Relaxed surfaces of As8S9 (P2/c)

Miller indices refer to the conventional cell with roughly a = 9.9 Å, b = 9.6 Å, c = 9.1 Å, beta = 102.4°. A slab's termination, or an adsorbate's site, needn't be the most stable one. Unless it was free, the lattice is the bulk crystal's, which may come from another functional.

A (110) slab (32 As and 36 S atoms), relaxed in r2SCAN+rVV10:
68
Lattice="9.1795 0 0 2.1764 13.6563 0 0 0 26.7167" pbc="T T F"
S 3.411 0.42 6.778
S 5.998 9.97 7.097
As 5.199 1.711 7.21
S 4.478 3.836 7.241
S 4.079 7.299 7.188
As 1.543 0.789 8.007
S 1.161 3.005 7.953
As 4.163 10.879 7.991
As 6.031 7.958 8.069
As 2.642 8.769 8.05
As 2.936 4.061 8.857
As 7.543 4.415 9.263
S 5.561 1.524 9.43
As 8.279 11.853 9.415
S 9.076 6.028 9.562
S 10.46 12.365 9.647
S 8.628 9.645 9.665
S 4.915 10.837 10.1
S 2.21 0.678 10.156
S 3.013 8.178 10.179
S 5.735 5.243 10.338
As 5.201 8.635 10.43
As 3.727 2.294 10.511
As 8.317 2.672 10.943
As 9.809 5.954 11.69
As 9.461 9.555 11.747
As 10.92 11.704 11.742
S 0.954 3.722 11.781
As 7.502 12.45 11.818
S 6.813 2.976 12.581
As 6.129 5.125 12.56
S 7.598 10.391 12.679
S 9.459 13.103 12.708
S 7.976 6.37 12.951
S 3.38 7.287 13.765
S 1.897 0.554 14.009
S 3.758 3.265 14.038
S 4.543 10.68 14.136
As 5.227 8.531 14.157
As 3.854 1.206 14.898
S 10.402 9.935 14.936
As 0.436 1.953 14.975
As 1.894 4.102 14.97
As 1.547 7.703 15.026
As 3.039 10.984 15.774
As 7.629 11.362 16.206
As 6.155 5.021 16.286
S 5.621 8.413 16.379
S 8.343 5.478 16.538
S 6.441 2.819 16.617
S 9.146 12.978 16.56
S 0.896 1.292 17.07
S 2.728 4.011 17.051
S 2.28 7.628 17.155
As 3.077 1.803 17.301
S 5.795 12.132 17.287
As 3.812 9.242 17.454
As 8.42 9.596 17.86
As 5.325 5.699 18.648
As 7.193 2.777 18.726
As 8.714 4.887 18.667
As 9.813 12.868 18.71
S 10.195 10.651 18.764
S 7.277 6.357 19.529
S 6.878 9.82 19.475
As 6.157 11.946 19.506
S 5.358 3.686 19.62
S 7.945 13.236 19.939

A (100) slab (32 As and 36 S atoms), relaxed in r2SCAN+rVV10 with the first 34 atoms held:
68
Lattice="9.1795 0 0 0 9.7436 0 0 0 32.1488" pbc="T T F"
S 3.729 3.165 12.039
S 8.319 6.578 12.039
As 1.688 4.08 12.21
As 6.277 5.664 12.21
As 0.554 2.216 13.636
As 5.144 7.527 13.636
S 2.295 0.811 13.84
S 6.885 4.242 13.84
S 2.295 5.502 13.84
S 6.885 8.932 13.84
As 4.036 2.216 14.043
As 8.625 7.527 14.043
As 2.902 4.08 15.47
As 7.492 5.664 15.47
S 0.861 3.165 15.64
S 5.451 6.578 15.64
S 6.982 1.647 16.509
S 2.392 8.097 16.509
As 5.449 0.267 17.396
As 0.859 9.477 17.396
S 3.625 1.593 17.528
S 8.214 8.15 17.528
As 7.65 3.116 18.08
As 3.06 6.627 18.08
S 5.796 4.289 18.624
S 1.207 5.455 18.624
As 3.943 3.116 19.167
As 8.533 6.627 19.167
S 7.968 1.593 19.719
S 3.379 8.15 19.719
As 6.144 0.267 19.851
As 1.554 9.477 19.851
S 4.611 1.647 20.739
S 0.021 8.097 20.739
S 9.017 1.541 6.895
S 4.427 8.203 6.895
As 7.475 0.255 7.888
As 2.885 9.489 7.888
S 5.711 1.652 8.007
S 1.121 8.092 8.007
As 0.61 3.04 8.378
As 5.199 6.704 8.378
S 8.016 4.278 8.996
S 3.427 5.465 8.996
As 6.138 3.161 9.618
As 1.548 6.583 9.618
S 0.948 1.593 10.078
S 5.538 8.15 10.078
As 8.291 0.288 10.295
As 3.701 9.455 10.295
S 6.802 1.701 11.201
S 2.212 8.042 11.201
S 1.562 3.19 21.643
S 6.152 6.553 21.643
As 8.705 4.093 21.881
As 4.116 5.651 21.881
As 7.572 2.165 23.221
As 2.983 7.579 23.221
S 0.128 0.744 23.319
S 4.718 9 23.319
As 1.865 2.124 23.583
S 4.745 4.337 23.591
S 0.156 5.407 23.591
As 6.455 7.62 23.583
As 0.744 3.893 25.136
As 5.333 5.85 25.136
S 7.899 2.965 25.285
S 3.309 6.779 25.285

A (010) slab (32 As and 36 S atoms), relaxed in r2SCAN+rVV10 with the first 51 atoms held:
68
Lattice="9.1795 0 0 2.1764 9.5685 0 0 0 36.8447" pbc="T T F"
S 2.295 0 11.631
S 3.383 4.784 11.584
As 6.277 1.63 11.793
As 9.668 7.938 11.793
S 8.319 1.801 12.707
S 7.627 7.768 12.707
As 1.529 4.241 12.756
As 5.237 5.328 12.756
As 5.144 0.204 13.656
As 10.802 9.365 13.656
S 2.197 2.669 14.226
S 4.569 6.9 14.226
S 5.555 3.689 14.279
S 10.391 5.88 14.279
S 6.885 0 15.061
As 3.73 3.557 15.606
As 3.036 6.012 15.606
As 8.32 3.557 16.139
As 7.626 6.012 16.139
S 2.295 0 16.684
S 6.787 2.669 17.519
S 0.965 3.689 17.466
S 5.801 5.88 17.466
S 9.158 6.9 17.519
As 0.554 0.204 18.089
As 6.212 9.365 18.089
S 3.729 1.801 19.038
As 6.119 4.241 18.989
As 9.826 5.328 18.989
S 3.037 7.768 19.038
As 1.688 1.63 19.952
As 5.079 7.938 19.952
S 6.885 0 20.114
S 7.973 4.784 20.161
S 3.383 4.784 21.328
S 2.295 0 21.374
As 6.277 1.63 21.537
As 9.668 7.938 21.537
S 8.319 1.801 22.451
As 1.529 4.241 22.5
As 5.237 5.328 22.5
S 7.627 7.768 22.451
As 5.144 0.204 23.4
As 10.802 9.365 23.4
S 2.197 2.669 23.97
S 5.555 3.689 24.023
S 10.391 5.88 24.023
S 4.569 6.9 23.97
S 6.885 0 24.805
As 3.73 3.557 25.349
As 3.036 6.012 25.349
S 2.295 0 6.961
As 0.575 0.251 8.359
As 6.191 9.317 8.359
S 3.8 1.768 9.293
S 2.966 7.8 9.293
As 1.771 1.652 10.21
As 4.995 7.917 10.21
S 6.885 0 10.377
As 8.382 3.577 25.939
As 7.563 5.991 25.939
S 6.857 2.624 27.28
S 0.992 3.75 27.302
S 5.774 5.818 27.302
S 9.088 6.945 27.28
As 6.16 4.153 28.765
As 9.785 5.416 28.765
S 7.973 4.784 29.944

A (11-1) slab (32 As and 36 S atoms), relaxed in r2SCAN+rVV10:
68
Lattice="11.8575 0 0 5.4215 12.2396 0 0 0 24.2448" pbc="T T F"
S 4.817 4.798 6.877
S 13.71 10.877 6.903
As 9.445 4.61 7.302
As 8.427 0.76 7.588
S 4.219 7.951 7.578
S 7.361 9.776 7.557
S 10.527 11.489 7.771
S 10.086 6.665 7.947
S 11.061 3.212 7.989
As 2.931 4.505 8.031
As 5.841 6.446 8.006
As 12.059 9.864 8.047
As 5.665 11.141 8.036
As 6.027 1.22 8.317
S 1.547 0.657 8.559
As 14.327 7.001 8.585
S 7.87 3.953 8.777
As 8.44 9.682 9.522
S 9.417 0.573 9.602
S 3.926 3.908 9.949
As 10.691 6.92 10.119
As 11.184 3.276 10.232
S 12.71 9.934 10.209
As 8.124 12.134 10.314
As 5.158 5.73 10.405
As 5.143 10.295 10.433
S 6.243 1.129 10.544
S 12.181 5.274 10.553
S 3.386 7.076 10.627
S 6.727 8.719 10.617
As 8.787 3.888 10.838
As 13.331 11.942 11.048
S 9.007 6.065 11.342
S 6.309 11.819 11.601
S 9.956 9.387 12.644
S 1.836 2.901 12.903
As 14.791 9.264 13.197
As 13.913 5.078 13.406
S 4.116 0.247 13.628
S 7.457 1.89 13.617
S 10.52 3.692 13.692
S 4.6 7.837 13.7
As 5.685 3.236 13.839
As 11.122 10.911 13.812
As 8.14 9.072 13.931
As 11.517 5.69 14.012
S 15.412 11.272 14.035
As 12.01 2.046 14.126
S 6.917 5.058 14.295
S 13.283 8.393 14.643
As 7.824 11.524 14.722
S 2.973 5.013 15.467
As 8.373 1.965 15.66
S 9.296 8.309 15.686
As 4.816 7.746 15.928
As 5.002 2.52 16.239
As 7.912 4.462 16.213
As 10.6 10.065 16.209
As 16.062 11.342 16.198
S 12.614 2.302 16.298
S 11.64 5.754 16.256
S 5.738 9.716 16.474
S 6.624 1.015 16.666
As 14.273 8.206 16.657
S 8.903 11.43 16.688
As 13.255 4.356 16.943
S 14.411 10.329 17.342
S 6.026 4.168 17.367

A (20-1) slab (48 As and 54 S atoms), relaxed in r2SCAN+rVV10:
102
Lattice="9.7436 0 0 0 18.7998 0 0 0 30.4087" pbc="T T F"
S 2.619 1.908 7.035
S 8.325 11.306 6.997
As 6.793 9.937 7.91
As 3.845 3.488 8.031
As 9.526 12.226 8.639
As 1.893 0.705 8.762
S 5.331 2.057 8.897
S 5.5 11.226 9.222
S 8.231 8.853 9.268
S 1.526 15.471 9.251
S 8.108 13.733 9.517
S 6.306 5.694 9.57
S 0.747 2.388 9.697
As 2.357 3.871 10.141
As 4.042 0.817 10.228
As 3.025 14.066 10.158
As 9.409 10.386 10.405
As 6.543 12.61 10.689
As 5.727 7.436 10.861
As 0.212 16.288 10.873
As 7.247 4.282 11.03
S 1.59 12.925 11.468
S 8.195 0.615 11.565
S 3.45 2.52 11.555
S 8.888 5.688 11.634
S 4.258 15.325 11.558
S 2.93 9.507 11.719
S 7.962 11.304 11.846
S 1.585 17.772 11.884
S 4.266 6.224 12.08
As 7.747 7.423 12.482
As 6.674 18.035 12.468
As 0.265 14.391 12.562
As 4.068 11.117 12.787
As 5.621 4.7 13.01
As 3.134 16.61 13.051
As 9.534 1.41 13.191
As 2.032 8.356 13.409
S 5.474 9.682 13.789
S 8.106 16.863 13.765
S 5.458 0.51 13.879
S 1.728 4.513 13.998
S 6.811 6.236 14.132
S 6.344 13.478 14.141
S 1.681 15.234 14.086
S 8.173 2.907 14.19
S 0.826 10.084 14.198
As 2.419 11.561 14.756
As 9.419 18.318 14.893
As 3.146 3.114 15.042
As 4.057 8.466 15.034
As 6.598 1.791 15.366
As 5.686 15.239 15.375
As 0.324 5.387 15.516
As 7.325 12.144 15.653
S 1.571 1.998 16.218
S 8.918 13.621 16.211
S 8.063 8.471 16.323
S 3.4 10.226 16.267
S 2.932 17.469 16.277
S 8.016 0.392 16.41
S 4.285 4.395 16.529
S 1.638 6.842 16.644
S 4.269 14.023 16.62
As 7.712 15.349 17
As 0.21 3.495 17.218
As 4.123 0.205 17.398
As 6.609 7.094 17.357
As 5.676 12.587 17.622
As 9.479 9.314 17.846
As 3.07 5.669 17.94
As 1.996 16.282 17.927
S 5.477 17.48 18.328
S 8.159 5.933 18.525
S 1.781 12.401 18.562
S 6.814 14.197 18.689
S 1.549 4.29 18.844
S 0.856 18.016 18.775
S 6.294 2.385 18.854
S 5.486 8.38 18.851
S 8.154 10.78 18.941
As 2.496 0.623 19.378
As 9.531 7.417 19.536
As 4.016 16.268 19.548
As 3.201 11.095 19.72
As 0.335 13.318 20.004
As 5.702 4.087 20.18
As 7.387 1.034 20.268
As 6.718 9.639 20.251
S 8.997 2.517 20.712
S 3.438 18.01 20.839
S 1.635 9.971 20.892
S 1.513 14.851 21.141
S 8.218 8.234 21.158
S 4.244 12.478 21.187
S 4.413 2.848 21.511
As 7.851 4.2 21.646
As 0.218 11.478 21.769
As 5.899 1.417 22.377
As 2.95 13.768 22.499
S 7.124 2.997 23.373
S 1.419 12.398 23.412

A (10-1) slab (32 As and 36 S atoms), relaxed in r2SCAN+rVV10:
68
Lattice="9.7436 0 0 0 11.8575 0 0 0 29.4326" pbc="T T F"
S 6.422 4.692 7.007
S 8.501 10.802 6.957
As 6.9 9.248 7.241
As 7.341 2.839 7.838
S 8.261 7.679 8.115
As 5.699 5.749 8.844
S 5.585 9.999 8.906
As 9.67 10.97 8.852
S 8.896 3.893 9.054
S 4.228 4.129 9.385
As 5.593 2.393 9.703
As 9.434 8.606 9.785
S 8.25 0.222 10.203
As 7.639 5.11 10.451
S 3.022 7.362 10.57
S 1.651 1.814 10.668
As 6.604 10.657 10.823
As 3.093 0.138 11.053
S 6.684 3.327 11.417
S 7.949 8.962 11.426
As 2.097 5.622 11.629
S 1.577 10.505 11.82
As 4.108 8.41 12.226
As 0.273 2.027 12.429
S 5.504 6.694 12.617
S 4.29 0.793 12.853
S 0.843 6.883 13.006
As 4.067 5.089 13.24
As 0.25 11.505 13.347
S 1.608 2.995 13.973
As 2.393 8.034 14.151
S 8.102 4.569 14.335
S 6.395 10.052 14.387
As 3.131 1.476 14.67
As 6.612 2.931 14.762
S 3.348 6.213 15.046
S 1.642 11.696 15.098
As 7.351 8.231 15.281
S 8.136 1.412 15.46
As 9.494 4.759 16.086
As 5.676 11.176 16.193
S 8.901 9.382 16.426
S 5.453 3.614 16.58
S 4.239 9.57 16.816
As 9.47 2.38 17.003
As 5.636 7.854 17.207
S 8.166 5.759 17.613
As 7.646 10.642 17.804
S 3.06 1.08 18.015
S 1.794 7.302 18.007
As 6.651 4.269 18.379
As 3.139 5.608 18.61
S 8.093 2.593 18.764
S 6.722 8.903 18.862
As 2.105 11.155 18.982
S 1.494 4.184 19.23
As 0.31 7.659 19.648
As 4.15 2.014 19.729
S 5.515 0.278 20.048
S 0.847 0.514 20.378
S 4.159 6.265 20.526
As 0.074 5.294 20.58
As 4.045 10.516 20.589
S 1.483 8.585 21.317
As 2.402 1.568 21.595
As 2.843 7.016 22.192
S 3.321 11.572 22.426
S 1.243 5.462 22.476

A (111) slab (48 As and 54 S atoms), relaxed in r2SCAN+rVV10 with the first 40 atoms held:
102
Lattice="13.3866 0 0 -5.5996 12.6442 0 0 0 28.6917" pbc="T T F"
As 3.542 0.021 11.409
As 0.182 6.759 11.543
S -4.274 12.292 11.639
S -2.123 9.088 11.996
As 12.407 1.976 12.093
As 9.047 8.714 12.226
S 10.956 3.558 12.755
S 5.797 8.333 12.871
As 7.528 2.956 13.14
S 9 6.695 13.207
As 4.47 10.104 13.327
As 1.154 2.76 13.368
S 2.346 9.336 13.384
S 5.311 2.912 13.503
S 11.673 0.466 13.58
As 8.107 0.502 13.799
S 3.456 5.987 14.026
As -1.233 9.494 14.033
As 8.57 10.242 14.214
S 0.442 12.456 14.337
S 0.253 4.556 14.355
As 5.511 6.77 14.478
As 1.928 7.517 14.659
S -2.761 11.025 14.666
As 11.574 3.865 14.893
S 8.008 3.902 15.112
S 0.983 1.456 15.189
As 5.14 1.608 15.324
S -1.651 7.675 15.307
As 9.611 6.908 15.365
S 5.082 10.317 15.485
As 12.153 1.411 15.552
S 8.285 8.679 15.821
S 8.726 0.809 15.937
As 5.035 8.297 16.465
As 7.274 2.392 16.599
S 2.818 7.924 16.696
S 4.969 4.72 17.052
As 0.513 10.253 17.149
As 2.752 4.347 17.283
S 9.88 0.609 6.936
As 7.686 0.247 7.137
As 5.435 6.281 7.085
S 3.973 7.879 7.606
S 4.28 0.065 7.78
As 0.423 7.375 8.112
S 1.946 10.953 8.237
As 3.004 1.846 8.278
S 0.866 1.129 8.361
As 7.508 7.136 8.414
S -1.779 7.391 8.484
S 4.679 4.811 8.58
As 0.927 4.889 8.711
As 10.665 1.199 8.95
As 7.085 1.887 9.002
S -3.644 10.387 8.957
S -1.154 4.256 9.214
S 6.569 8.966 9.267
S 9.099 2.753 9.434
As -1.584 11.165 9.395
As -5.154 11.93 9.587
As 4.495 8.279 9.751
S 0.965 8.266 10.088
S 7.278 5.881 10.246
As -1.98 6.05 10.269
S 3.608 2.047 10.439
As 2.522 11.306 10.387
S 4.627 12.116 10.351
As 5.049 5.852 10.529
S 6.77 0.444 10.703
S 1.578 5.142 10.836
S -0.883 11.87 17.856
S -0.476 3.923 17.989
As -4.354 11.16 18.162
S 2.686 2.321 18.253
S 9.454 4.896 18.341
As -1.827 5.706 18.304
As 2.675 10.962 18.423
S 6.803 11.131 18.445
S -0.27 8.746 18.604
As -3.8 8.733 18.94
As 5.849 5.082 19.105
S 10.582 1.615 19.258
As 2.279 5.847 19.297
S 7.513 8.045 19.424
S 7.448 0.112 19.478
As -0.791 2.481 19.689
As 9.016 3.169 19.741
S 4.339 6.625 19.735
As -0.232 12.123 19.981
S -3.984 12.201 20.112
S 2.474 9.621 20.208
S 5.429 3.239 20.331
As 6.573 9.876 20.277
As 3.29 2.522 20.413
S -1.251 6.059 20.454
As 0.272 9.637 20.579
S 2.014 4.302 20.912
S -3.278 9.133 21.086
As -1.391 4.121 21.555
As -4.74 10.73 21.606
S 9.801 3.759 21.756

A (011) slab (32 As and 36 S atoms), relaxed in r2SCAN+rVV10 with the first 23 atoms held:
68
Lattice="9.8129 0 0 -2.0359 13.2309 0 0 0 28.1503" pbc="T T F"
S -0.509 8.092 11.445
S 4.984 11.46 11.557
As 1.964 2.136 12.135
S 1.565 5.683 12.302
S 8.248 1.493 12.787
As 7.849 5.04 12.954
S 2.793 8.947 13.532
S -1.527 12.314 13.644
As -0.696 8.236 13.679
S 7.23 7.034 13.773
As 2.259 11.107 13.923
As 0.321 1.297 13.976
As 5.339 2.667 14.138
As 0.946 6.33 14.359
S -0.509 4.638 14.619
S 4.397 4.672 14.587
S 3.811 1.09 14.672
S 5.705 10.04 14.8
As 4.5 11.934 14.823
As 4.321 8.281 15.058
S 1.054 10.969 15.812
S 6.723 2.262 15.868
As 3.456 4.95 16.622
S 4.698 2.765 7.028
As 4.122 4.895 7.373
As 5.461 9.834 7.56
S 7.656 4.075 8.011
S 3.845 8.332 7.983
S 4.569 11.859 7.974
As 6.356 5.889 8.093
As 6.38 2.266 8.422
S 3.049 4.872 9.327
S 6.761 9.404 9.333
As 3.53 12.14 9.961
As 3.265 8.507 10.152
S 2.097 10.423 10.19
S 5.997 6.136 10.301
S 0.511 2.533 10.468
S 5.573 2.558 10.516
As 8.888 0.846 10.742
As 4.556 4.526 10.967
As -0.324 5.878 11.117
As 5.471 9.283 11.169
S 2.601 0.153 11.309
As -1.313 12.181 11.419
As 3.276 1.313 16.846
S 2.07 3.194 16.897
S 3.959 12.144 16.999
S 3.37 8.56 17.094
S 8.181 8.679 17.252
As 6.751 6.946 17.412
As 2.439 10.56 17.541
As 7.471 12.13 17.662
As 5.518 2.152 17.752
As 8.432 5.022 17.927
S 0.498 6.25 17.905
S 9.148 1.054 18.181
S 4.964 4.283 18.167
As -0.152 8.166 18.85
S -0.449 12.013 18.858
As 5.876 11.005 19.376
S 6.133 7.438 19.508
S 8.263 5.001 20.156
As 8.883 0.964 20.397
S 5.074 12.849 20.367
As 8.039 7.174 20.63
As -1.164 12.393 20.937
S 7.346 10.591 21.03

A (10-2) slab (48 As and 54 S atoms), relaxed in r2SCAN+rVV10 with the first 40 atoms held:
102
Lattice="9.7436 0 0 0 19.7363 0 0 0 28.767" pbc="T T F"
As 7.527 1.061 11.583
As 2.216 10.929 11.583
S 1.647 4.295 12.663
S 8.097 14.164 12.663
S 1.593 7.65 12.834
S 8.15 17.518 12.834
As 3.116 5.983 12.926
As 6.627 15.851 12.926
As 4.08 9.823 13.031
As 5.664 19.691 13.031
S 4.242 1.684 13.221
S 8.932 1.684 13.221
S 0.811 11.552 13.221
S 5.502 11.552 13.221
As 5.664 3.413 13.411
As 4.08 13.281 13.411
As 6.627 7.253 13.516
As 3.116 17.121 13.516
S 8.15 5.586 13.608
S 1.593 15.454 13.608
S 8.097 8.94 13.779
S 1.647 18.808 13.779
As 7.527 2.307 14.859
As 2.216 12.175 14.859
S 6.578 0.288 15.052
S 3.165 10.156 15.052
As 9.477 5.904 15.41
S 5.455 7.179 15.446
As 0.267 15.772 15.41
S 4.289 17.047 15.446
As 9.477 8.454 15.483
As 0.267 18.322 15.483
S 3.165 4.202 15.841
S 6.578 14.07 15.841
As 2.216 2.183 16.033
As 7.527 12.051 16.033
S 8.097 5.418 17.113
S 1.647 15.286 17.113
S 8.15 8.772 17.284
S 1.593 18.641 17.284
S 3.186 2.023 6.962
S 6.558 11.892 6.962
As 2.236 0.024 7.163
As 7.507 9.892 7.163
As 5.66 8.77 8.616
As 4.084 18.639 8.616
S 0.817 0.604 8.787
S 5.493 0.614 8.813
S 4.25 10.482 8.813
S 8.926 10.472 8.787
As 4.07 2.348 8.992
As 5.673 12.216 8.992
S 1.531 4.461 9.146
As 3.051 6.123 9.053
S 8.213 14.329 9.146
As 6.692 15.991 9.053
S 1.575 7.801 9.312
S 8.169 17.669 9.312
As 2.211 1.219 10.429
As 7.533 11.088 10.429
S 6.608 9.051 10.614
S 3.136 18.919 10.614
As 0.264 4.77 10.97
S 4.255 6.072 10.962
As 9.479 14.638 10.97
S 5.488 15.941 10.962
As 0.251 7.327 11.051
As 9.493 17.195 11.051
S 6.579 3.081 11.388
S 3.165 12.949 11.388
As 6.636 7.101 17.374
As 3.108 16.969 17.374
As 4.084 1.077 17.509
As 5.659 10.945 17.509
S 0.812 2.81 17.666
S 5.497 2.815 17.693
S 4.246 12.683 17.693
S 8.931 12.678 17.666
As 4.071 4.518 17.859
As 5.673 14.387 17.859
As 3.13 8.257 18.031
As 6.613 18.125 18.031
S 1.455 6.741 18.143
S 8.289 16.609 18.143
S 7.929 0.207 18.159
S 1.815 10.075 18.159
As 2.22 3.41 19.304
As 7.523 13.278 19.304
S 3.173 1.407 19.527
S 6.57 11.275 19.527
As 0.118 7.308 19.869
As 0.442 9.842 19.91
As 9.626 17.176 19.869
As 9.302 19.71 19.91
S 4.238 8.075 20
S 5.506 17.943 20
S 1.344 6.716 21.638
S 8.399 16.585 21.638
S 7.975 0.192 21.694
S 1.769 10.061 21.694
As 3.01 8.208 21.885
As 6.733 18.076 21.885

A (001) slab (32 As and 36 S atoms), relaxed in r2SCAN+rVV10 with the first 36 atoms held:
68
Lattice="9.7436 0 0 0 9.8129 0 0 0 32.0278" pbc="T T F"
S 8.15 3.811 11.415
S 1.593 6.002 11.661
As 2.216 9.491 12.034
As 6.627 5.339 12.089
S 3.165 1.565 12.777
As 4.08 7.849 12.823
S 8.097 6.723 13.089
As 9.477 3.277 13.165
S 5.455 4.397 13.776
S 0.811 9.304 13.776
S 5.502 9.304 13.776
As 9.477 5.518 14.387
S 8.097 2.072 14.463
As 4.08 0.946 14.73
S 3.165 7.23 14.775
As 6.627 3.456 15.463
As 2.216 9.116 15.519
S 1.593 2.793 15.891
S 8.15 4.984 16.137
As 7.527 8.473 16.509
As 3.116 4.321 16.565
S 6.578 0.547 17.253
As 5.664 6.831 17.298
As 0.267 2.259 17.641
S 1.647 5.705 17.565
S 4.289 3.38 18.252
S 4.242 8.286 18.252
S 8.932 8.286 18.252
S 1.647 1.054 18.939
As 0.267 4.5 18.863
As 5.664 9.741 19.205
S 6.578 6.212 19.25
As 3.116 2.438 19.939
As 7.527 8.098 19.994
S 8.15 1.775 20.366
S 1.593 3.966 20.612
S 1.708 4.741 6.941
As 7.581 0.768 7.615
As 3.05 6.41 7.593
S 6.522 2.619 8.248
As 5.785 8.853 8.381
S 1.482 7.695 8.569
As 0.413 4.167 8.671
S 4.27 0.437 9.225
S 4.296 5.605 9.297
S 8.944 0.645 9.381
As 0.233 6.405 9.9
S 1.797 3.07 10.046
As 5.589 1.983 10.18
S 6.684 8.293 10.342
As 3.201 4.558 10.98
As 7.491 0.438 11.079
As 2.253 7.339 20.949
As 6.542 3.219 21.048
S 3.06 9.297 21.685
As 4.155 5.794 21.848
S 7.946 4.707 21.982
As 9.511 1.372 22.128
S 0.799 7.132 22.647
S 5.447 2.172 22.731
S 5.473 7.34 22.803
As 9.331 3.61 23.357
S 8.262 0.082 23.458
As 3.958 8.737 23.647
S 3.221 5.158 23.78
As 6.693 1.367 24.435
As 2.162 7.009 24.413
S 8.035 3.036 25.087

A (120) slab (48 As and 54 S atoms), relaxed in r2SCAN+rVV10 with the first 60 atoms held:
102
Lattice="9.1795 0 0 4.3528 21.4747 0 0 0 29.9559" pbc="T T F"
As 9.802 14.005 11.281
As 4.907 18.241 11.313
S 8.082 20.095 11.434
As 8.388 17.878 11.498
As 7.32 7.703 11.704
S 7.627 5.486 11.768
As 1.622 7.34 11.889
As 5.907 11.575 11.92
S 3.383 2.318 12.121
S 11.335 15.422 12.108
As 6.04 20.357 12.326
As 10.496 11.817 12.395
S 7.977 14.49 12.524
As 5.237 3.334 12.919
S 9.061 8.159 13.049
S 5.214 16.885 13.068
S 11.237 18.978 13.21
As 1.529 2.365 13.412
S 4.569 5.401 13.515
S 3.142 12.537 13.518
As 10.63 21.076 13.738
As 7.255 17.452 13.805
S 1.211 4.517 14.025
S 8.964 11.652 14.028
As 12.003 14.689 14.131
S 6.648 19.55 14.333
S 8.319 0.169 14.475
S 4.471 8.895 14.494
As 8.296 13.72 14.624
S 5.555 2.564 15.02
As 3.036 5.236 15.148
As 11.845 18.171 15.217
S 2.197 1.631 15.435
S 10.149 14.736 15.423
As 7.626 5.478 15.623
As 2.731 9.714 15.654
As 6.212 9.351 15.839
S 5.905 11.568 15.775
As 9.497 20.651 16.046
S 9.803 18.434 16.109
As 12.978 20.288 16.23
As 3.73 3.048 16.262
S 9.158 6.896 16.45
S 5.559 15.265 16.462
As 8.32 3.29 16.737
As 3.864 11.83 16.667
S 5.801 5.963 16.865
As 7.413 16.282 17.26
S 3.037 8.358 17.409
S 11.237 21.107 17.39
S 9.061 10.451 17.552
As 3.706 15.313 17.753
S 0.965 4.01 17.859
S 6.745 18.349 17.857
As 5.079 8.925 18.147
As 8.454 12.549 18.079
S 6.787 3.126 18.369
S 12.567 17.465 18.367
As 9.826 6.162 18.473
S 4.471 11.023 18.674
As 7.631 1.263 6.981
S 9.339 2.442 7.794
S 5.681 10.828 7.778
As 12.524 20.421 7.939
S 5.887 1.82 8.249
As 7.464 11.917 8.609
S 9.044 6.056 8.861
As 3.8 10.848 9.023
S 5.247 20.887 9.02
S 6.743 13.954 9.202
As 8.47 8.143 9.405
S 10.975 20.258 9.528
S 3.403 12.987 9.595
As 0.759 1.541 9.76
S 10.508 8.707 10.147
S 6.646 17.42 10.165
As 6.16 0.864 10.264
S 7.759 11.124 10.699
As 9.651 5.236 10.847
As 5.163 13.74 10.783
S 8.116 1.645 11.096
S 4.413 10.132 11.068
S 2.172 0.345 18.771
S 10.491 13.102 18.827
As 6.129 5.196 18.964
S 7.744 15.54 19.377
As 5.2 18.181 19.447
As 9.595 9.636 19.572
S 7.973 6.208 19.762
S 4.351 14.593 19.786
As 0.505 1.177 20.014
As 3.942 0.681 20.09
S 3.751 2.901 20.124
As 7.289 12.125 20.363
S 7.563 9.906 20.451
As 10.744 11.75 20.588
As 5.908 15.983 20.566
As 1.753 3.197 21.083
S 9.01 12.579 21.718
S 5.12 21.198 21.688
As 2.83 0.187 22.397
S 2.362 2.272 23.022
